Relaxed surfaces of BaPd6O8 (Fm-3m)

Miller indices refer to the conventional cell with roughly a = 9.8 Å. A slab's termination, or an adsorbate's site, needn't be the most stable one. Unless it was free, the lattice is the bulk crystal's, which may come from another functional.

A (111) slab (2 Ba, 16 O and 12 Pd atoms), relaxed in RPBE with the first 15 atoms held:
30
Lattice="7.04 0 0 -3.52 6.0968 0 0 0 25.5828" pbc="T T F"
O 2.152 1.242 6.972
O 4.888 1.242 6.972
O 3.52 3.612 6.972
Ba 0 0 7.135
Pd 3.52 0.071 7.728
Pd 1.822 3.013 7.728
Pd 5.218 3.013 7.728
O 0 2.387 8.41
O -1.453 4.903 8.41
O 1.453 4.903 8.41
O 0 0 10.077
Pd 0 2.032 10.381
Pd -1.76 5.081 10.381
Pd 1.76 5.081 10.381
O 0 4.065 10.685
O 0 1.654 12.398
O -2.088 5.27 12.398
O 2.088 5.27 12.398
Pd 1.747 1.009 13.241
Pd 5.293 1.009 13.241
Pd 3.52 4.079 13.241
Ba 0 4.065 13.314
O 3.52 0.401 14.062
O 2.107 2.848 14.062
O 4.933 2.848 14.062
Pd 3.52 0.067 16.091
Pd 1.818 3.015 16.091
Pd 5.222 3.015 16.091
O 0 4.065 16.126
O 3.52 2.032 16.527

A (111) slab (2 Ba, 16 O and 12 Pd atoms), relaxed in RPBE with the first 15 atoms held:
30
Lattice="7.04 0 0 -3.52 6.0968 0 0 0 25.5828" pbc="T T F"
O 3.52 2.032 6.549
Pd 3.52 0.064 6.985
Pd 1.815 3.017 6.985
Pd 5.225 3.017 6.985
O 0 4.065 6.96
O 3.52 0.394 9.011
O 2.101 2.851 9.011
O 4.939 2.851 9.011
Pd 1.76 1.016 9.828
Pd 5.28 1.016 9.828
Ba 0 4.065 9.828
Pd 3.52 4.065 9.828
O 0 1.641 10.685
O -2.098 5.276 10.685
O 2.098 5.276 10.685
O 0 4.065 12.384
Pd 0 2 12.703
Pd -1.788 5.097 12.703
Pd 1.788 5.097 12.703
O 0 0 13.116
O 0 2.386 14.672
O -1.454 4.904 14.672
O 1.454 4.904 14.672
Pd 3.52 0.069 15.348
Pd 1.82 3.014 15.348
Pd 5.22 3.014 15.348
Ba 0 0 15.987
O 2.153 1.243 16.103
O 4.887 1.243 16.103
O 3.52 3.611 16.103

A (111) slab with OH added as an adsorbate (2 Ba, 1 H, 17 O and 12 Pd atoms), relaxed in RPBE with the first 15 atoms held:
32
Lattice="7.04 0 0 -3.52 6.0968 0 0 0 25.5828" pbc="T T F"
O 2.152 1.242 6.972
O 4.888 1.242 6.972
O 3.52 3.612 6.972
Ba 0 0 7.135
Pd 3.52 0.071 7.728
Pd 1.822 3.013 7.728
Pd 5.218 3.013 7.728
O 0 2.387 8.41
O -1.453 4.903 8.41
O 1.453 4.903 8.41
O 0 0 10.077
Pd 0 2.032 10.381
Pd -1.76 5.081 10.381
Pd 1.76 5.081 10.381
O 0 4.065 10.685
O 0 1.648 12.401
O -2.089 5.273 12.393
O 2.088 5.273 12.394
Pd 1.766 1.004 13.236
Pd 5.274 1.005 13.236
Pd 3.52 4.073 13.225
Ba 0 4.08 13.315
O 2.112 2.843 14.046
O 4.928 2.843 14.046
O 3.52 0.406 14.112
O 0 4.034 16.031
Pd 1.813 3.032 16.06
Pd 5.226 3.033 16.06
Pd 3.52 0.086 16.164
O 3.52 2.099 16.519
O 0 5.844 18.101
H 3.522 0.624 18.529

A (111) slab with O2H added as an adsorbate (2 Ba, 1 H, 18 O and 12 Pd atoms), relaxed in RPBE with the first 15 atoms held:
33
Lattice="7.04 0 0 -3.52 6.0968 0 0 0 25.5828" pbc="T T F"
O 2.152 1.242 6.972
O 4.888 1.242 6.972
O 3.52 3.612 6.972
Ba 0 0 7.135
Pd 3.52 0.071 7.728
Pd 1.822 3.013 7.728
Pd 5.218 3.013 7.728
O 0 2.387 8.41
O -1.453 4.903 8.41
O 1.453 4.903 8.41
O 0 0 10.077
Pd 0 2.032 10.381
Pd -1.76 5.081 10.381
Pd 1.76 5.081 10.381
O 0 4.065 10.685
O 0.002 1.646 12.394
O -2.088 5.268 12.398
O 2.095 5.274 12.401
Pd 1.758 1.015 13.234
Pd 5.286 1.028 13.233
Ba -0.002 4.04 13.301
Pd 3.526 4.072 13.251
O 3.524 0.394 14.036
O 2.131 2.851 14.094
O 4.909 2.858 14.112
O 0.035 3.954 15.986
Pd 0.013 6.047 16.036
Pd 1.755 2.801 16.107
Pd 5.363 2.764 16.132
O 3.505 1.849 16.542
O -0.998 2.265 17.973
O 0.474 2.262 18.094
H 0.598 3.034 18.684
